Relaxed structures: R-3m Sr2NBr(10-14) on Cmcm CaPtO3(010)

2 cells of Sr2NBr(10-14) on 3 of CaPtO3(010), with [1-210] along [10-1]; the film is strained by +3.3% and −0.3% in the plane and −0.4% along its normal. The learned potential PET-MAD placed the film on the substrate, for up to three pairs of terminations. DFT then relaxed up to 6 Å on each side of the interface, with the rest of the substrate held and the rest of the film rigid, and the same atoms of each slab alone.

The interface (14 Br, 30 Ca, 14 N, 90 O, 30 Pt and 28 Sr atoms), relaxed in r2SCAN+rVV10:
206
Lattice="3.142 7.3569 0 -9.4261 0 0 0 0 60.48" pbc="T T F"
O -6.283 3.959 7.1
O -3.141 3.959 7.1
O 0.001 3.959 7.1
Pt -4.713 3.803 8.25
Pt -1.571 3.803 8.25
Pt 1.571 3.803 8.25
O -4.711 5.507 9.203
O -1.569 5.507 9.203
O 1.573 5.507 9.203
O -6.284 3.208 9.526
O -3.142 3.208 9.526
O 0 3.208 9.526
Ca -6.282 5.407 10.734
Ca -3.14 5.407 10.734
Ca 0.002 5.407 10.734
Ca -7.857 2.01 10.766
Ca -4.715 2.01 10.766
Ca -1.573 2.01 10.766
O -4.712 7.066 11.846
O -1.57 7.066 11.846
O 1.572 7.066 11.846
O -4.711 4.036 11.958
O -1.569 4.036 11.958
O 1.573 4.036 11.958
O -6.287 1.845 12.365
O -3.145 1.845 12.365
O -0.003 1.845 12.365
Pt -6.284 0.005 13.16
Pt -3.142 0.005 13.16
Pt 0 0.005 13.16
Pt -6.283 3.682 13.206
Pt -3.141 3.682 13.206
Pt 0.001 3.682 13.206
O -6.284 5.518 13.993
O -3.142 5.518 13.993
O 0 5.518 13.993
O -7.855 0.347 14.446
O -4.713 0.347 14.446
O -1.571 0.347 14.446
O -7.855 3.331 14.446
O -4.713 3.331 14.446
O -1.571 3.331 14.446
Ca -6.284 1.839 15.626
Ca -3.142 1.839 15.626
Ca 0 1.839 15.626
Ca -4.713 5.518 15.649
Ca -1.571 5.518 15.649
Ca 1.571 5.518 15.649
O -6.284 4.026 16.829
O -3.142 4.026 16.829
O 0 4.026 16.829
O -6.284 7.009 16.829
O -3.142 7.009 16.829
O 0 7.009 16.829
O -7.855 1.839 17.282
O -4.713 1.839 17.282
O -1.571 1.839 17.282
Pt -7.855 0 18.1
Pt -4.713 0 18.1
Pt -1.571 0 18.1
Pt -4.713 3.679 18.1
Pt -1.571 3.679 18.1
Pt 1.571 3.679 18.1
O -4.713 5.518 18.918
O -1.571 5.518 18.918
O 1.571 5.518 18.918
O -6.284 0.347 19.371
O -3.142 0.347 19.371
O 0 0.347 19.371
O -6.284 3.331 19.371
O -3.142 3.331 19.371
O 0 3.331 19.371
Ca -7.855 1.839 20.551
Ca -4.713 1.839 20.551
Ca -1.571 1.839 20.551
Ca -6.284 5.518 20.574
Ca -3.142 5.518 20.574
Ca 0 5.518 20.574
O -4.713 4.026 21.754
O -1.571 4.026 21.754
O 1.571 4.026 21.754
O -4.713 7.009 21.754
O -1.571 7.009 21.754
O 1.571 7.009 21.754
O -6.284 1.839 22.207
O -3.142 1.839 22.207
O 0 1.839 22.207
Pt -6.284 0 23.024
Pt -3.142 0 23.024
Pt 0 0 23.024
Pt -6.284 3.679 23.024
Pt -3.142 3.679 23.024
Pt 0 3.679 23.024
O -6.284 5.518 23.842
O -3.142 5.518 23.842
O 0 5.518 23.842
O -7.855 0.347 24.295
O -4.713 0.347 24.295
O -1.571 0.347 24.295
O -7.855 3.331 24.295
O -4.713 3.331 24.295
O -1.571 3.331 24.295
Ca -6.284 1.839 25.475
Ca -3.142 1.839 25.475
Ca 0 1.839 25.475
Ca -4.713 5.518 25.498
Ca -1.571 5.518 25.498
Ca 1.571 5.518 25.498
O -6.284 4.026 26.678
O -3.142 4.026 26.678
O 0 4.026 26.678
O -6.284 7.009 26.678
O -3.142 7.009 26.678
O 0 7.009 26.678
O -7.855 1.839 27.131
O -4.713 1.839 27.131
O -1.571 1.839 27.131
Pt -7.856 3.663 27.928
Pt -4.718 3.671 27.899
Pt -1.575 3.683 27.907
Pt -7.861 0.006 27.985
Pt -4.722 0.006 27.991
Pt 1.559 7.349 27.977
O -4.748 5.499 28.752
O -1.606 5.506 28.785
O 1.51 5.498 28.784
O -6.254 3.287 29.104
O -3.143 3.312 29.084
O -0.007 3.281 29.156
O -6.292 0.331 29.265
O -3.151 0.321 29.27
O -0.036 0.334 29.257
Ca -1.846 2.008 30.385
Ca -6.348 5.301 30.41
Ca -3.223 5.312 30.441
Ca -0.083 5.255 30.468
Ca -8.231 1.906 30.761
Ca -5.112 2.082 30.793
O -3.424 3.226 31.563
O -6.755 3.352 31.592
O -4.818 6.649 31.609
O -0.406 3.2 31.882
O -1.695 6.252 31.972
O 1.488 6.104 32.051
Pt -6.403 0.041 32.649
Pt 3.029 7.279 32.691
Pt -0.085 7.131 32.847
O -8.021 1.136 33.251
Sr 1.413 3.933 33.421
Sr -2.26 3.007 33.482
O -4.763 0.773 33.619
O -1.654 0.59 33.872
Sr -1.872 6.231 35.115
Sr 0.234 1.179 35.374
N -0.779 3.837 35.516
Br -4.831 5.573 35.561
Br -6.334 2.149 35.788
N 1.351 5.232 37.263
Sr -0.923 3.633 37.851
Sr -2.372 0.266 38.143
N -0.05 1.065 38.392
Br -3.948 2.997 38.45
Br -2.283 6.639 38.366
N 1.375 4.971 38.464
Sr -5.423 5.989 38.465
Sr -7.081 2.119 38.579
Sr 0.053 1.08 40.97
Sr 1.625 4.759 40.97
Br -3.081 0.364 41.223
N -7.012 2.21 41.227
Br -1.51 4.043 41.223
N -5.441 5.888 41.227
Sr -4.647 3.34 41.474
Sr -3.076 7.018 41.474
Sr -6.944 2.15 43.842
Sr -5.373 5.828 43.842
Br -0.652 1.434 44.095
N -4.583 3.279 44.099
Br 0.919 5.112 44.095
N -3.012 6.958 44.099
Sr -3.789 0.731 44.346
Sr -2.218 4.409 44.346
Sr -4.515 3.22 46.714
Sr -2.944 6.898 46.714
N -3.725 0.67 46.971
Br -7.649 2.503 46.967
N -2.154 4.349 46.971
Br -6.078 6.182 46.967
Sr -1.36 1.8 47.218
Sr 0.211 5.479 47.218
Sr -3.642 0.632 49.621
Sr -2.071 4.311 49.621
N -1.297 1.767 49.836
Br -5.179 3.578 49.835
N 0.274 5.445 49.836
Br -3.608 7.256 49.835
Sr 1.092 2.881 50.014
Sr 2.663 6.559 50.014
Sr -1.138 1.69 52.441
Sr 0.433 5.369 52.441
N -8.147 2.777 52.479
N -6.576 6.455 52.479
Sr -7.525 0.306 52.864
Br -4.276 0.953 52.89
Sr -5.954 3.984 52.864
Br -2.705 4.631 52.89

The strained slab of R-3m Sr2NBr(10-14) alone (14 Br, 14 N and 28 Sr atoms), relaxed in r2SCAN+rVV10:
56
Lattice="3.142 7.3569 0 -9.4261 0 0 0 0 30.72" pbc="T T F"
Br -6.499 1.597 6.551
Sr -3.26 2.231 6.614
Br -4.93 5.276 6.551
Sr -1.69 5.91 6.614
Sr -0.217 0.857 7.03
N -1.058 3.447 7.002
Sr 1.353 4.536 7.029
N 0.513 7.125 7.002
Sr -0.878 3.345 9.452
Sr 0.693 7.024 9.452
N -0.053 0.779 9.616
Br -4.031 2.647 9.608
N 1.518 4.457 9.616
Br -2.46 6.325 9.608
Sr -7.136 1.916 9.836
Sr -5.566 5.594 9.836
Sr 0.003 0.749 12.232
Sr 1.574 4.428 12.232
Br -3.132 0.033 12.486
N -7.062 1.879 12.489
Br -1.561 3.712 12.486
N -5.492 5.557 12.489
Sr -4.698 3.009 12.736
Sr -3.127 6.687 12.736
Sr -6.994 1.819 15.104
Sr -5.423 5.497 15.104
Br -0.703 1.103 15.358
N -4.634 2.948 15.361
Br 0.868 4.781 15.358
N -3.063 6.627 15.361
Sr -3.84 0.4 15.608
Sr -2.269 4.078 15.608
Sr -4.566 2.889 17.976
Sr -2.994 6.567 17.976
N -3.776 0.34 18.233
Br -7.7 2.172 18.23
N -2.205 4.018 18.233
Br -6.129 5.851 18.23
Sr -1.411 1.469 18.48
Sr 0.16 5.148 18.48
Sr -3.693 0.301 20.883
Sr -2.122 3.98 20.883
N -1.348 1.436 21.099
Br -5.23 3.247 21.097
N 0.223 5.114 21.099
Br -3.658 6.925 21.097
Sr 1.041 2.55 21.276
Sr 2.612 6.228 21.276
Sr -1.189 1.359 23.704
N -8.198 2.446 23.741
Sr 0.382 5.038 23.704
N -6.627 6.124 23.741
Sr -6.004 3.653 24.127
Sr -4.433 7.332 24.127
Br -4.327 0.622 24.152
Br -2.756 4.301 24.152
